Relaxed structures from a DFT study of these cases:
- SiCl4 adsorbed on Si(100)-(2×1), with one H on each dimer atom
- the reaction Si-H* + SiCl4 → Si-Cl* + SiHCl3 on Si(100)-(2×1), with one H on each dimer atom
- the reaction Si-H* + SiCl4 → Si-SiCl3* + HCl on Si(100)-(2×1), with one H on each dimer atom
- the reaction SiCl4 → SiCl3* + Cl* (opening one of the surface's Si-Si bonds) on Si(100)-(2×1), with one H on each dimer atom

They can include metastable forms and reference structures, such as a clean host or a free molecule. Learned potentials proposed many of the starting structures, and made any amorphous part.

A slab (Cl4H24Si57), relaxed in r2SCAN+rVV10 with the first 32 atoms held:
85
Lattice="10.8715 0 0 0 10.8715 0 0 0 27.5" pbc="T T F"
H 0.806 0.806 6.006
H 6.239 0.804 6
H 1.912 1.912 6.006
H 7.35 1.914 6
H 3.524 3.524 6.006
H 8.957 3.522 6
H 4.63 4.63 6.006
H 10.068 4.632 6
H 0.804 6.239 6
H 6.242 6.242 6.006
H 7.348 7.348 6.006
H 1.914 7.35 6
H 3.522 8.957 6
H 8.959 8.959 6.006
H 4.632 10.068 6
H 10.066 10.066 6.006
Si 0 0 6.928
Si 5.436 0 6.928
Si 2.718 2.718 6.928
Si 8.154 2.718 6.928
Si 0 5.436 6.928
Si 5.436 5.436 6.928
Si 2.718 8.154 6.928
Si 8.154 8.154 6.928
Si 4.077 1.359 8.287
Si 9.513 1.359 8.287
Si 1.359 4.077 8.287
Si 6.795 4.077 8.287
Si 4.077 6.795 8.287
Si 9.513 6.795 8.287
Si 1.359 9.513 8.287
Si 6.795 9.513 8.287
Si 8.131 0.025 9.643
Si 5.46 2.696 9.643
Si 10.848 2.742 9.645
Si 8.178 5.412 9.645
Si 2.694 5.458 9.643
Si 0.023 8.13 9.643
Si 5.414 8.176 9.644
Si 2.74 10.85 9.644
Si 1.358 1.361 10.919
Si 4.077 4.077 10.915
Si 6.796 6.794 10.919
Si 9.513 9.513 10.916
Si 6.801 1.366 11.082
Si 9.513 4.077 11.089
Si 1.353 6.789 11.082
Si 4.077 9.513 11.081
Si 10.869 0 12.233
Si 2.718 2.721 12.233
Si 5.436 5.433 12.233
Si 8.157 8.153 12.233
Si 5.441 0.006 12.473
Si 8.157 2.721 12.495
Si 10.869 5.433 12.495
Si 2.713 8.148 12.473
Si 9.593 1.281 13.735
Si 4.01 1.436 13.714
Si 1.437 3.997 13.736
Si 6.717 4.157 13.736
Si 4.145 6.718 13.713
Si 9.433 6.873 13.736
Si 6.872 9.445 13.713
Si 1.282 9.58 13.714
Si 2.233 0.485 14.924
Si 0.537 2.181 14.938
Si 4.926 3.223 14.946
Si 3.229 4.931 14.946
Si 7.617 5.973 14.938
Si 5.921 7.669 14.924
Si 10.367 8.664 14.946
Si 8.659 10.361 14.945
H 2.608 0.111 16.32
H 5.29 2.839 16.341
H 2.865 5.316 16.341
H 5.546 8.044 16.32
H 10.751 8.3 16.341
H 8.274 10.726 16.34
H 0.211 2.506 16.352
H 7.942 5.647 16.353
Cl 8.33 2.898 17.44
Cl 10.693 5.259 17.438
Si 9.529 4.063 18.586
Cl 10.714 2.878 19.716
Cl 8.374 5.219 19.776

A slab (Cl4H24Si57), relaxed in r2SCAN+rVV10 with the first 32 atoms held:
85
Lattice="10.8715 0 0 0 10.8715 0 0 0 27.5" pbc="T T F"
H 0.806 0.806 6.006
H 6.239 0.804 6
H 1.912 1.912 6.006
H 7.35 1.914 6
H 3.524 3.524 6.006
H 8.957 3.522 6
H 4.63 4.63 6.006
H 10.068 4.632 6
H 0.804 6.239 6
H 6.242 6.242 6.006
H 7.348 7.348 6.006
H 1.914 7.35 6
H 3.522 8.957 6
H 8.959 8.959 6.006
H 4.632 10.068 6
H 10.066 10.066 6.006
Si 0 0 6.928
Si 5.436 0 6.928
Si 2.718 2.718 6.928
Si 8.154 2.718 6.928
Si 0 5.436 6.928
Si 5.436 5.436 6.928
Si 2.718 8.154 6.928
Si 8.154 8.154 6.928
Si 4.077 1.359 8.287
Si 9.513 1.359 8.287
Si 1.359 4.077 8.287
Si 6.795 4.077 8.287
Si 4.077 6.795 8.287
Si 9.513 6.795 8.287
Si 1.359 9.513 8.287
Si 6.795 9.513 8.287
Si 8.13 0.023 9.643
Si 5.459 2.694 9.643
Si 10.85 2.74 9.644
Si 8.176 5.414 9.644
Si 2.696 5.46 9.643
Si 0.025 8.131 9.643
Si 5.412 8.178 9.645
Si 2.742 10.848 9.645
Si 1.361 1.358 10.919
Si 4.077 4.077 10.916
Si 6.794 6.796 10.92
Si 9.513 9.513 10.916
Si 6.789 1.353 11.083
Si 9.513 4.077 11.081
Si 1.366 6.801 11.082
Si 4.077 9.513 11.089
Si 2.721 2.718 12.233
Si 5.433 5.436 12.234
Si 8.154 8.157 12.234
Si 0 10.869 12.233
Si 8.149 2.713 12.473
Si 0.006 5.441 12.473
Si 2.722 8.156 12.495
Si 5.433 10.868 12.496
Si 9.581 1.282 13.714
Si 3.998 1.437 13.735
Si 1.436 4.009 13.714
Si 6.718 4.144 13.714
Si 4.158 6.717 13.737
Si 9.445 6.872 13.714
Si 6.873 9.432 13.737
Si 1.281 9.592 13.735
Si 2.183 0.536 14.935
Si 0.486 2.232 14.925
Si 4.931 3.229 14.947
Si 3.223 4.926 14.946
Si 7.669 5.921 14.925
Si 5.973 7.617 14.941
Si 10.362 8.659 14.946
Si 8.665 10.367 14.946
H 2.509 0.208 16.349
H 0.113 2.606 16.322
H 5.314 2.864 16.343
H 2.838 5.29 16.342
H 8.045 5.545 16.32
H 10.727 8.275 16.342
H 8.301 10.752 16.342
H 5.647 7.943 16.355
Cl 2.905 8.328 17.474
Cl 5.263 10.691 17.464
Si 3.986 9.613 18.607
Cl 2.726 0.003 19.561
Cl 5.052 8.554 19.96

A slab (Cl4H24Si57), relaxed in r2SCAN+rVV10 with the first 32 atoms held:
85
Lattice="10.8715 0 0 0 10.8715 0 0 0 27.5" pbc="T T F"
H 0.806 0.806 6.006
H 6.239 0.804 6
H 1.912 1.912 6.006
H 7.35 1.914 6
H 3.524 3.524 6.006
H 8.957 3.522 6
H 4.63 4.63 6.006
H 10.068 4.632 6
H 0.804 6.239 6
H 6.242 6.242 6.006
H 7.348 7.348 6.006
H 1.914 7.35 6
H 3.522 8.957 6
H 8.959 8.959 6.006
H 4.632 10.068 6
H 10.066 10.066 6.006
Si 0 0 6.928
Si 5.436 0 6.928
Si 2.718 2.718 6.928
Si 8.154 2.718 6.928
Si 0 5.436 6.928
Si 5.436 5.436 6.928
Si 2.718 8.154 6.928
Si 8.154 8.154 6.928
Si 4.077 1.359 8.287
Si 9.513 1.359 8.287
Si 1.359 4.077 8.287
Si 6.795 4.077 8.287
Si 4.077 6.795 8.287
Si 9.513 6.795 8.287
Si 1.359 9.513 8.287
Si 6.795 9.513 8.287
Si 8.13 0.023 9.643
Si 5.458 2.694 9.643
Si 10.85 2.74 9.644
Si 8.176 5.414 9.644
Si 2.695 5.46 9.643
Si 0.024 8.132 9.643
Si 5.412 8.178 9.645
Si 2.742 10.848 9.645
Si 1.36 1.358 10.919
Si 4.077 4.077 10.915
Si 6.794 6.796 10.919
Si 9.513 9.513 10.915
Si 6.789 1.354 11.082
Si 9.513 4.077 11.081
Si 1.364 6.8 11.082
Si 4.077 9.513 11.088
Si 2.721 2.718 12.233
Si 5.433 5.436 12.232
Si 8.154 8.157 12.232
Si 0 10.869 12.233
Si 8.149 2.713 12.474
Si 0.005 5.441 12.474
Si 2.72 8.157 12.494
Si 5.433 10.87 12.494
Si 9.581 1.282 13.715
Si 3.997 1.437 13.736
Si 1.436 4.009 13.715
Si 6.718 4.146 13.715
Si 4.156 6.717 13.733
Si 9.444 6.872 13.715
Si 6.873 9.434 13.734
Si 1.282 9.593 13.735
Si 2.184 0.534 14.94
Si 0.488 2.231 14.926
Si 4.931 3.228 14.946
Si 3.224 4.926 14.946
Si 7.666 5.924 14.926
Si 5.969 7.621 14.934
Si 10.362 8.659 14.945
Si 8.664 10.366 14.946
H 0.112 2.606 16.321
H 5.316 2.863 16.341
H 2.84 5.293 16.341
H 8.04 5.55 16.323
H 5.637 7.952 16.345
H 10.728 8.275 16.341
H 8.299 10.75 16.342
H 2.515 0.201 16.352
Cl 2.896 8.346 17.519
Cl 5.252 10.706 17.491
Si 4.208 9.406 18.642
Cl 5.496 8.132 19.539
Cl 3.185 10.444 20.042

A slab (Cl4H24Si57), relaxed in r2SCAN+rVV10 with the first 32 atoms held:
85
Lattice="10.8715 0 0 0 10.8715 0 0 0 27.5" pbc="T T F"
H 0.806 0.806 6.006
H 6.239 0.804 6
H 1.912 1.912 6.006
H 7.35 1.914 6
H 3.524 3.524 6.006
H 8.957 3.522 6
H 4.63 4.63 6.006
H 10.068 4.632 6
H 0.804 6.239 6
H 6.242 6.242 6.006
H 7.348 7.348 6.006
H 1.914 7.35 6
H 3.522 8.957 6
H 8.959 8.959 6.006
H 4.632 10.068 6
H 10.066 10.066 6.006
Si 0 0 6.928
Si 5.436 0 6.928
Si 2.718 2.718 6.928
Si 8.154 2.718 6.928
Si 0 5.436 6.928
Si 5.436 5.436 6.928
Si 2.718 8.154 6.928
Si 8.154 8.154 6.928
Si 4.077 1.359 8.287
Si 9.513 1.359 8.287
Si 1.359 4.077 8.287
Si 6.795 4.077 8.287
Si 4.077 6.795 8.287
Si 9.513 6.795 8.287
Si 1.359 9.513 8.287
Si 6.795 9.513 8.287
Si 8.132 0.022 9.644
Si 5.458 2.696 9.644
Si 10.849 2.742 9.643
Si 8.178 5.414 9.643
Si 2.694 5.46 9.645
Si 0.024 8.13 9.645
Si 5.412 8.176 9.643
Si 2.74 10.848 9.643
Si 1.359 1.359 10.916
Si 4.076 4.078 10.919
Si 6.795 6.795 10.916
Si 9.514 9.512 10.919
Si 6.795 1.359 11.081
Si 9.519 4.083 11.082
Si 1.359 6.795 11.089
Si 4.071 9.507 11.083
Si 0.003 0 12.234
Si 2.715 2.719 12.233
Si 5.436 5.439 12.233
Si 8.154 8.151 12.233
Si 8.159 2.723 12.473
Si 0.003 5.439 12.495
Si 2.715 8.151 12.496
Si 5.431 10.867 12.473
Si 9.59 1.292 13.714
Si 4 1.427 13.714
Si 1.439 4 13.736
Si 6.727 4.154 13.714
Si 4.155 6.715 13.736
Si 9.435 6.875 13.736
Si 6.863 9.436 13.714
Si 1.279 9.591 13.736
Si 2.213 0.511 14.946
Si 0.506 2.208 14.946
Si 4.951 3.203 14.926
Si 3.254 4.9 14.938
Si 7.644 5.941 14.946
Si 5.947 7.648 14.946
Si 10.336 8.689 14.939
Si 8.639 10.386 14.925
H 2.598 0.147 16.342
H 0.121 2.573 16.342
H 5.326 2.828 16.322
H 8.009 5.557 16.342
H 5.583 8.033 16.342
H 8.263 10.762 16.321
H 2.927 5.227 16.352
H 10.662 8.363 16.353
Cl 2.541 7.979 17.44
Cl 0.181 5.617 17.456
Si 1.371 6.795 18.595
Cl 2.552 5.623 19.744
Cl 0.21 7.964 19.767

A slab (Cl4H24Si57), relaxed in r2SCAN+rVV10 with the first 32 atoms held:
85
Lattice="10.8715 0 0 0 10.8715 0 0 0 27.5" pbc="T T F"
H 0.806 0.806 6.006
H 6.239 0.804 6
H 1.912 1.912 6.006
H 7.35 1.914 6
H 3.524 3.524 6.006
H 8.957 3.522 6
H 4.63 4.63 6.006
H 10.068 4.632 6
H 0.804 6.239 6
H 6.242 6.242 6.006
H 7.348 7.348 6.006
H 1.914 7.35 6
H 3.522 8.957 6
H 8.959 8.959 6.006
H 4.632 10.068 6
H 10.066 10.066 6.006
Si 0 0 6.928
Si 5.436 0 6.928
Si 2.718 2.718 6.928
Si 8.154 2.718 6.928
Si 0 5.436 6.928
Si 5.436 5.436 6.928
Si 2.718 8.154 6.928
Si 8.154 8.154 6.928
Si 4.077 1.359 8.287
Si 9.513 1.359 8.287
Si 1.359 4.077 8.287
Si 6.795 4.077 8.287
Si 4.077 6.795 8.287
Si 9.513 6.795 8.287
Si 1.359 9.513 8.287
Si 6.795 9.513 8.287
Si 8.131 0.024 9.644
Si 5.459 2.697 9.644
Si 10.848 2.741 9.644
Si 8.175 5.413 9.643
Si 2.695 5.46 9.644
Si 0.026 8.13 9.643
Si 5.412 8.177 9.644
Si 2.741 10.846 9.643
Si 1.358 1.355 10.915
Si 4.078 4.08 10.919
Si 6.792 6.794 10.919
Si 9.516 9.513 10.916
Si 6.794 1.361 11.084
Si 9.51 4.077 11.083
Si 1.361 6.797 11.086
Si 4.075 9.512 11.086
Si 0.001 -0.001 12.237
Si 2.719 2.713 12.225
Si 5.432 5.44 12.242
Si 8.158 8.152 12.227
Si 5.435 0.001 12.482
Si 8.152 2.72 12.487
Si 10.87 5.437 12.481
Si 2.718 8.155 12.494
Si 9.588 1.284 13.726
Si 4 1.436 13.724
Si 1.433 3.996 13.709
Si 6.716 4.155 13.731
Si 4.152 6.724 13.743
Si 9.436 6.871 13.725
Si 6.875 9.437 13.712
Si 1.281 9.59 13.736
Si 2.209 0.515 14.945
Si 0.506 2.216 14.942
Si 4.925 3.224 14.947
Si 3.216 4.919 14.934
Si 7.648 5.945 14.947
Si 5.955 7.656 14.943
Si 10.358 8.661 14.948
Si 8.657 10.365 14.939
H 2.588 0.154 16.343
H 0.133 2.602 16.335
H 5.297 2.846 16.343
H 2.794 5.262 16.32
H 8.027 5.571 16.343
H 5.613 8.067 16.333
H 10.72 8.281 16.345
H 8.272 10.74 16.332
Cl 2.811 8.154 17.57
Cl 5.012 5.822 18.432
Si 3.324 6.797 18.983
Cl 1.82 5.467 19.221
Cl 3.656 7.757 20.731

A slab (Cl4H24Si57), relaxed in r2SCAN+rVV10 with the first 32 atoms held:
85
Lattice="10.8715 0 0 0 10.8715 0 0 0 27.5" pbc="T T F"
H 0.806 0.806 6.006
H 6.239 0.804 6
H 1.912 1.912 6.006
H 7.35 1.914 6
H 3.524 3.524 6.006
H 8.957 3.522 6
H 4.63 4.63 6.006
H 10.068 4.632 6
H 0.804 6.239 6
H 6.242 6.242 6.006
H 7.348 7.348 6.006
H 1.914 7.35 6
H 3.522 8.957 6
H 8.959 8.959 6.006
H 4.632 10.068 6
H 10.066 10.066 6.006
Si 0 0 6.928
Si 5.436 0 6.928
Si 2.718 2.718 6.928
Si 8.154 2.718 6.928
Si 0 5.436 6.928
Si 5.436 5.436 6.928
Si 2.718 8.154 6.928
Si 8.154 8.154 6.928
Si 4.077 1.359 8.287
Si 9.513 1.359 8.287
Si 1.359 4.077 8.287
Si 6.795 4.077 8.287
Si 4.077 6.795 8.287
Si 9.513 6.795 8.287
Si 1.359 9.513 8.287
Si 6.795 9.513 8.287
Si 8.131 0.024 9.643
Si 5.46 2.695 9.643
Si 10.848 2.742 9.645
Si 8.178 5.412 9.645
Si 2.694 5.459 9.643
Si 0.023 8.13 9.643
Si 5.414 8.176 9.644
Si 2.74 10.849 9.644
Si 1.358 1.36 10.92
Si 4.077 4.077 10.916
Si 6.796 6.794 10.92
Si 9.513 9.512 10.916
Si 6.799 1.364 11.083
Si 9.513 4.077 11.088
Si 1.354 6.79 11.083
Si 4.077 9.513 11.082
Si 10.869 0 12.233
Si 2.719 2.72 12.233
Si 5.436 5.433 12.234
Si 8.157 8.153 12.233
Si 5.44 0.005 12.476
Si 8.156 2.721 12.494
Si 10.869 5.434 12.493
Si 2.714 8.149 12.476
Si 9.591 1.281 13.733
Si 4.008 1.436 13.717
Si 1.438 3.999 13.732
Si 6.718 4.157 13.735
Si 4.146 6.717 13.717
Si 9.433 6.872 13.735
Si 6.872 9.444 13.716
Si 1.282 9.582 13.717
Si 2.228 0.49 14.929
Si 0.531 2.188 14.933
Si 4.926 3.224 14.947
Si 3.227 4.93 14.947
Si 7.623 5.967 14.941
Si 5.925 7.665 14.928
Si 10.367 8.663 14.947
Si 8.66 10.361 14.947
H 2.602 0.117 16.326
H 0.196 2.525 16.343
H 5.293 2.84 16.342
H 2.859 5.313 16.342
H 5.549 8.041 16.323
H 10.75 8.295 16.342
H 8.276 10.728 16.342
H 7.959 5.632 16.351
Cl 8.319 2.901 17.53
Cl 10.674 5.258 17.564
Si 9.655 3.904 18.675
Cl 0.086 2.59 19.488
Cl 8.661 4.875 20.143

A slab (Cl3H23Si57), relaxed in r2SCAN+rVV10 with the first 32 atoms held:
83
Lattice="10.8715 0 0 0 10.8715 0 0 0 27.5" pbc="T T F"
H 0.806 0.806 6.006
H 6.239 0.804 6
H 1.912 1.912 6.006
H 7.35 1.914 6
H 3.524 3.524 6.006
H 8.957 3.522 6
H 4.63 4.63 6.006
H 10.068 4.632 6
H 0.804 6.239 6
H 6.242 6.242 6.006
H 7.348 7.348 6.006
H 1.914 7.35 6
H 3.522 8.957 6
H 8.959 8.959 6.006
H 4.632 10.068 6
H 10.066 10.066 6.006
Si 0 0 6.928
Si 5.436 0 6.928
Si 2.718 2.718 6.928
Si 8.154 2.718 6.928
Si 0 5.436 6.928
Si 5.436 5.436 6.928
Si 2.718 8.154 6.928
Si 8.154 8.154 6.928
Si 4.077 1.359 8.287
Si 9.513 1.359 8.287
Si 1.359 4.077 8.287
Si 6.795 4.077 8.287
Si 4.077 6.795 8.287
Si 9.513 6.795 8.287
Si 1.359 9.513 8.287
Si 6.795 9.513 8.287
Si 8.128 0.024 9.643
Si 5.458 2.694 9.642
Si 10.853 2.737 9.645
Si 8.177 5.412 9.644
Si 2.695 5.46 9.644
Si 0.024 8.132 9.642
Si 5.41 8.18 9.643
Si 2.741 10.848 9.647
Si 1.362 1.357 10.928
Si 4.078 4.076 10.916
Si 6.792 6.797 10.913
Si 9.511 9.513 10.913
Si 6.787 1.354 11.083
Si 9.516 4.073 11.081
Si 1.365 6.803 11.082
Si 4.076 9.514 11.091
Si 2.726 2.718 12.242
Si 5.432 5.441 12.228
Si 8.151 8.155 12.225
Si 10.866 10.868 12.237
Si 8.149 2.712 12.473
Si 0.007 5.441 12.47
Si 2.724 8.155 12.498
Si 5.436 10.866 12.5
Si 9.572 1.275 13.722
Si 4.013 1.445 13.75
Si 1.446 4.02 13.716
Si 6.719 4.152 13.704
Si 4.161 6.717 13.739
Si 9.44 6.869 13.703
Si 6.878 9.43 13.732
Si 1.267 9.579 13.736
Si 2.169 0.542 14.917
Si 0.475 2.25 14.914
Si 7.666 5.925 14.923
Si 5.97 7.626 14.944
Si 4.949 3.239 14.956
Si 3.232 4.93 14.961
Si 10.354 8.64 14.952
Si 8.662 10.356 14.96
H 0.119 2.619 16.314
H 5.381 2.877 16.334
H 8.049 5.542 16.314
H 10.729 8.21 16.328
H 8.275 10.737 16.35
H 2.846 5.308 16.352
H 5.636 7.973 16.352
Si 2.397 0.172 17.199
Cl 3.595 9.456 17.68
Cl 0.546 10.685 18.012
Cl 3.142 1.842 18.125

A slab (Cl3H23Si57), relaxed in r2SCAN+rVV10 with the first 32 atoms held:
83
Lattice="10.8715 0 0 0 10.8715 0 0 0 27.5" pbc="T T F"
H 0.806 0.806 6.006
H 6.239 0.804 6
H 1.912 1.912 6.006
H 7.35 1.914 6
H 3.524 3.524 6.006
H 8.957 3.522 6
H 4.63 4.63 6.006
H 10.068 4.632 6
H 0.804 6.239 6
H 6.242 6.242 6.006
H 7.348 7.348 6.006
H 1.914 7.35 6
H 3.522 8.957 6
H 8.959 8.959 6.006
H 4.632 10.068 6
H 10.066 10.066 6.006
Si 0 0 6.928
Si 5.436 0 6.928
Si 2.718 2.718 6.928
Si 8.154 2.718 6.928
Si 0 5.436 6.928
Si 5.436 5.436 6.928
Si 2.718 8.154 6.928
Si 8.154 8.154 6.928
Si 4.077 1.359 8.287
Si 9.513 1.359 8.287
Si 1.359 4.077 8.287
Si 6.795 4.077 8.287
Si 4.077 6.795 8.287
Si 9.513 6.795 8.287
Si 1.359 9.513 8.287
Si 6.795 9.513 8.287
Si 8.131 0.023 9.642
Si 5.46 2.694 9.645
Si 10.849 2.741 9.644
Si 8.176 5.414 9.644
Si 2.695 5.459 9.642
Si 0.024 8.13 9.646
Si 5.411 8.179 9.643
Si 2.741 10.849 9.644
Si 1.359 1.359 10.919
Si 4.078 4.08 10.916
Si 6.792 6.798 10.915
Si 9.51 9.512 10.917
Si 6.798 1.356 11.086
Si 9.513 4.076 11.083
Si 1.362 6.792 11.086
Si 4.076 9.515 11.086
Si 10.869 -0.001 12.233
Si 2.718 2.722 12.232
Si 5.433 5.441 12.231
Si 8.148 8.157 12.232
Si 8.157 2.716 12.485
Si 0.002 5.432 12.485
Si 2.723 8.15 12.488
Si 5.439 10.867 12.489
Si 9.591 1.278 13.731
Si 4.015 1.448 13.718
Si 1.439 3.999 13.731
Si 6.719 4.154 13.714
Si 4.158 6.722 13.734
Si 9.435 6.87 13.714
Si 6.867 9.431 13.737
Si 1.272 9.574 13.72
Si 2.216 0.503 14.912
Si 4.93 3.243 14.945
Si 3.224 4.936 14.948
Si 7.656 5.933 14.935
Si 10.348 8.657 14.946
Si 8.655 10.365 14.948
Si 0.509 2.209 14.956
Si 5.957 7.631 14.954
H 5.318 2.899 16.341
H 2.845 5.305 16.344
H 8.039 5.549 16.326
H 10.694 8.267 16.341
H 8.289 10.744 16.344
H 0.145 2.572 16.356
H 5.605 7.977 16.358
Si 2.986 10.629 16.992
Cl 5.017 0.025 17.164
Cl 2.67 8.612 17.224
Cl 2.096 0.718 18.564
